Relaxed structures: Fm-3m GdSb(100) on Cmcm CrB(010)

4 cells of GdSb(100) on 9 of CrB(010), with [01-1] along [001]; the film is strained by −1.1% and −1.3% in the plane and +0.5% along its normal. The learned potential PET-MAD placed the film on the substrate, for up to three pairs of terminations. DFT then relaxed up to 6 Å on each side of the interface, with the rest of the substrate held and the rest of the film rigid, and the same atoms of each slab alone.

The interface (54 B, 54 Cr, 16 Gd and 16 Sb atoms), relaxed in r2SCAN+rVV10:
140
Lattice="8.6958 0 0 0 8.714 0 0 0 35.84" pbc="T T F"
Cr 2.173 2.903 7.074
Cr 5.072 2.903 7.074
Cr 7.97 2.903 7.074
Cr 2.173 5.808 7.074
Cr 5.072 5.808 7.074
Cr 7.97 5.808 7.074
Cr 2.173 8.712 7.074
Cr 5.072 8.712 7.074
Cr 7.97 8.712 7.074
B 0.725 1.45 7.504
B 3.624 1.45 7.504
B 6.522 1.45 7.504
B 0.725 4.355 7.504
B 3.624 4.355 7.504
B 6.522 4.355 7.504
B 0.725 7.259 7.504
B 3.624 7.259 7.504
B 6.522 7.259 7.504
B 2.174 1.452 8.589
B 5.072 1.452 8.589
B 7.971 1.452 8.589
B 2.174 4.357 8.589
B 5.072 4.357 8.589
B 7.971 4.357 8.589
B 2.174 7.261 8.589
B 5.072 7.261 8.589
B 7.971 7.261 8.589
Cr 0.726 0.002 9.235
Cr 3.624 0.002 9.235
Cr 6.523 0.002 9.235
Cr 0.726 2.907 9.235
Cr 3.624 2.907 9.235
Cr 6.523 2.907 9.235
Cr 0.726 5.811 9.235
Cr 3.624 5.811 9.235
Cr 6.523 5.811 9.235
Cr 2.175 1.453 10.839
Cr 5.074 1.453 10.839
Cr 7.972 1.453 10.839
Cr 2.175 4.357 10.839
Cr 5.074 4.357 10.839
Cr 7.972 4.357 10.839
Cr 2.175 7.262 10.839
Cr 5.074 7.262 10.839
Cr 7.972 7.262 10.839
B 0.725 0 11.461
B 3.623 0 11.461
B 6.522 0 11.461
B 0.725 2.905 11.461
B 3.623 2.905 11.461
B 6.522 2.905 11.461
B 0.725 5.809 11.461
B 3.623 5.809 11.461
B 6.522 5.809 11.461
B 2.174 0 12.478
B 5.073 0 12.478
B 7.971 0 12.478
B 2.174 2.905 12.478
B 5.073 2.905 12.478
B 7.971 2.905 12.478
B 2.174 5.809 12.478
B 5.073 5.809 12.478
B 7.971 5.809 12.478
Cr 0.733 1.452 13.089
Cr 3.624 1.452 13.113
Cr 6.514 1.452 13.089
Cr 0.731 4.365 13.116
Cr 3.624 4.364 13.137
Cr 6.517 4.365 13.116
Cr 0.731 7.254 13.116
Cr 3.624 7.255 13.137
Cr 6.517 7.254 13.116
Cr 2.198 2.94 14.72
Cr 5.049 2.94 14.721
Cr 7.971 2.95 14.671
Cr 7.971 5.809 14.724
Cr 2.198 8.679 14.721
Cr 5.049 8.679 14.721
Cr 7.971 8.668 14.671
Cr 2.199 5.809 14.767
Cr 5.048 5.809 14.767
B 0.745 1.452 15.271
B 6.502 1.452 15.27
B 3.624 1.452 15.37
B 0.747 4.374 15.401
B 6.5 4.374 15.401
B 0.747 7.245 15.401
B 6.5 7.245 15.401
B 3.624 4.367 15.493
B 3.624 7.252 15.494
B 7.972 1.453 16.207
B 2.157 1.452 16.35
B 5.09 1.452 16.35
B 7.972 4.345 16.372
B 7.972 7.274 16.372
B 2.155 4.336 16.541
B 5.092 4.336 16.541
B 2.155 7.283 16.541
B 5.092 7.283 16.541
Cr 0.662 0.066 16.838
Cr 6.585 0.066 16.838
Cr 0.662 2.839 16.838
Cr 6.585 2.839 16.838
Cr 3.624 0.065 16.963
Cr 3.624 2.841 16.963
Cr 0.667 5.81 16.968
Cr 6.58 5.81 16.969
Cr 3.624 5.809 17.064
Sb 7.972 1.453 18.852
Sb 3.624 1.453 19.312
Sb 7.972 5.81 19.304
Gd 1.567 3.748 19.405
Gd 5.682 3.748 19.405
Gd 1.567 7.873 19.405
Gd 5.683 7.874 19.406
Sb 3.625 5.811 19.701
Gd 3.626 1.454 22.504
Gd 7.974 1.454 22.536
Sb 1.436 3.616 22.547
Sb 5.816 3.616 22.547
Gd 7.974 5.811 22.502
Sb 1.435 8.007 22.547
Sb 5.816 8.007 22.547
Gd 3.626 5.811 22.612
Sb 3.626 1.454 25.616
Sb 7.974 1.454 25.616
Sb 3.626 5.811 25.616
Sb 7.974 5.811 25.616
Gd 1.454 3.632 25.697
Gd 5.802 3.632 25.697
Gd 1.454 7.99 25.697
Gd 5.802 7.99 25.697
Gd 3.623 1.456 28.609
Gd 7.971 1.456 28.609
Gd 3.623 5.813 28.609
Gd 7.971 5.813 28.609
Sb 1.45 3.634 28.867
Sb 5.798 3.634 28.867
Sb 1.45 7.991 28.867
Sb 5.798 7.991 28.867

The strained slab of Fm-3m GdSb(100) alone (16 Gd and 16 Sb atoms), relaxed in r2SCAN+rVV10:
32
Lattice="8.6958 0 0 0 8.714 0 0 0 23.04" pbc="T T F"
Sb 3.656 1.458 6.718
Sb 8.004 1.458 6.718
Sb 3.656 5.815 6.718
Sb 8.004 5.815 6.718
Gd 1.482 3.636 6.948
Gd 5.83 3.636 6.948
Gd 1.482 7.993 6.948
Gd 5.83 7.993 6.948
Gd 3.656 1.458 9.901
Gd 8.004 1.458 9.9
Gd 3.656 5.815 9.9
Gd 8.004 5.814 9.901
Sb 1.482 3.636 9.99
Sb 5.83 3.636 9.99
Sb 1.482 7.993 9.99
Sb 5.83 7.993 9.99
Sb 3.656 1.457 13.026
Sb 8.004 1.457 13.026
Sb 3.656 5.814 13.026
Sb 8.004 5.814 13.026
Gd 1.484 3.635 13.107
Gd 5.832 3.635 13.107
Gd 1.484 7.992 13.107
Gd 5.832 7.992 13.107
Gd 3.653 1.459 16.019
Gd 8.001 1.459 16.019
Gd 3.653 5.816 16.019
Gd 8.001 5.816 16.019
Sb 1.48 3.636 16.277
Sb 5.828 3.636 16.277
Sb 1.48 7.993 16.277
Sb 5.828 7.993 16.277

The interface (54 B, 54 Cr, 16 Gd and 16 Sb atoms), relaxed in r2SCAN+rVV10:
140
Lattice="8.6958 0 0 0 8.714 0 0 0 35.84" pbc="T T F"
B 2.176 0 6.996
B 5.075 0 6.996
B 7.973 0 6.996
B 2.176 2.905 6.996
B 5.075 2.905 6.996
B 7.973 2.905 6.996
B 2.176 5.809 6.996
B 5.075 5.809 6.996
B 7.973 5.809 6.996
Cr 0.727 1.452 7.347
Cr 3.625 1.452 7.347
Cr 6.524 1.452 7.347
Cr 0.727 4.357 7.347
Cr 3.625 4.357 7.347
Cr 6.524 4.357 7.347
Cr 0.727 7.262 7.347
Cr 3.625 7.262 7.347
Cr 6.524 7.262 7.347
Cr 2.174 2.903 9.073
Cr 5.073 2.903 9.073
Cr 7.971 2.903 9.073
Cr 2.174 5.808 9.073
Cr 5.073 5.808 9.073
Cr 7.971 5.808 9.073
Cr 2.174 8.712 9.073
Cr 5.073 8.712 9.073
Cr 7.971 8.712 9.073
B 0.724 1.451 9.624
B 3.623 1.451 9.624
B 6.522 1.451 9.624
B 0.724 4.356 9.624
B 3.623 4.356 9.624
B 6.522 4.356 9.624
B 0.724 7.26 9.624
B 3.623 7.26 9.624
B 6.522 7.26 9.624
B 2.173 1.452 10.682
B 5.072 1.452 10.682
B 7.971 1.452 10.682
B 2.173 4.357 10.682
B 5.072 4.357 10.682
B 7.971 4.357 10.682
B 2.173 7.261 10.682
B 5.072 7.261 10.682
B 7.971 7.261 10.682
Cr 0.725 0 11.299
Cr 3.623 0 11.299
Cr 6.522 0 11.299
Cr 0.725 2.905 11.299
Cr 3.623 2.905 11.299
Cr 6.522 2.905 11.299
Cr 0.725 5.809 11.299
Cr 3.623 5.809 11.299
Cr 6.522 5.809 11.299
Cr 2.177 1.452 12.927
Cr 5.071 1.452 12.928
Cr 7.976 1.452 12.927
Cr 2.174 4.362 12.922
Cr 5.078 4.359 12.925
Cr 7.969 4.359 12.926
Cr 2.174 7.257 12.922
Cr 5.078 7.26 12.925
Cr 7.969 7.259 12.926
B 6.523 0 13.557
B 0.718 2.906 13.558
B 3.634 2.905 13.557
B 6.523 2.904 13.557
B 0.722 5.809 13.562
B 3.629 5.809 13.56
B 6.523 5.809 13.568
B 0.718 8.712 13.558
B 3.634 8.713 13.557
B 5.081 0.001 14.592
B 7.967 0 14.591
B 2.177 2.909 14.553
B 5.081 2.904 14.592
B 7.967 2.904 14.591
B 2.176 5.809 14.585
B 5.081 5.809 14.601
B 7.965 5.809 14.6
B 2.177 8.71 14.553
Cr 0.714 1.452 15.193
Cr 3.636 1.452 15.2
Cr 6.523 1.452 15.168
Cr 6.524 4.348 15.173
Cr 0.718 4.358 15.171
Cr 3.634 4.357 15.165
Cr 0.718 7.26 15.171
Cr 3.634 7.261 15.166
Cr 6.524 7.271 15.173
Cr 2.178 2.95 16.724
Cr 2.178 8.668 16.724
Cr 5.041 0.036 16.94
Cr 8.021 0.042 16.935
Cr 5.041 2.869 16.94
Cr 8.021 2.863 16.935
Cr 2.172 5.809 16.892
Cr 5.078 5.809 16.992
Cr 7.971 5.809 16.967
B 6.527 4.322 17.197
B 6.527 7.297 17.197
B 6.53 1.452 17.257
B 0.748 4.337 17.308
B 3.611 4.348 17.274
B 0.748 7.282 17.309
B 3.611 7.27 17.275
B 0.89 1.452 17.421
B 3.459 1.452 17.443
Sb 4.719 1.453 19.417
Sb 8.424 1.453 19.435
Gd 2.247 3.408 19.477
Sb 0.277 5.81 19.515
Gd 2.247 8.212 19.477
Sb 4.214 5.81 19.587
Gd 6.578 3.914 19.656
Gd 6.578 7.706 19.656
Sb 2.244 3.613 22.647
Gd 0.086 5.811 22.648
Sb 2.244 8.008 22.647
Gd 0.075 1.454 22.666
Gd 4.416 1.454 22.67
Sb 6.595 3.626 22.716
Gd 4.407 5.811 22.654
Sb 6.595 7.995 22.716
Sb 0.073 1.454 25.74
Sb 4.421 1.454 25.74
Sb 0.073 5.811 25.74
Sb 4.421 5.811 25.74
Gd 2.249 3.632 25.821
Gd 6.597 3.632 25.821
Gd 2.249 7.989 25.821
Gd 6.597 7.989 25.821
Gd 0.07 1.455 28.733
Gd 4.418 1.455 28.733
Gd 0.07 5.812 28.733
Gd 4.418 5.812 28.733
Sb 2.245 3.633 28.991
Sb 6.593 3.633 28.991
Sb 2.245 7.99 28.991
Sb 6.593 7.99 28.991
